Relaxed surfaces of W2Li3N4 (P-6m2)

Miller indices refer to the conventional cell with roughly a = 2.9 Å, c = 22.1 Å. A slab's termination, or an adsorbate's site, needn't be the most stable one. Unless it was free, the lattice is the bulk crystal's, which may come from another functional.

A (0001) slab (6 Li, 8 N and 4 W atoms, net moment 0.4 μB), relaxed in r2SCAN with the first 10 atoms held:
18
Lattice="2.9331 0 0 -1.4666 2.5401 0 0 0 35.2759" pbc="T T F"
Li 1.467 0.847 11.697
Li 0 0 13.219
N 1.466 0.847 14.016
W 0 1.694 15.338
N 1.466 0.847 16.51
Li 0 0 17.956
N 0 1.693 19.343
W 1.467 0.847 20.562
N 0 1.693 21.781
Li 0 0 23.169
Li 1.467 0.847 7.331
N 0 0 8.268
W 0 1.693 9.538
N 0 0 10.831
N 1.467 0.847 24.609
W 0 1.693 25.783
N 1.467 0.847 27.086
Li 0 0 27.975
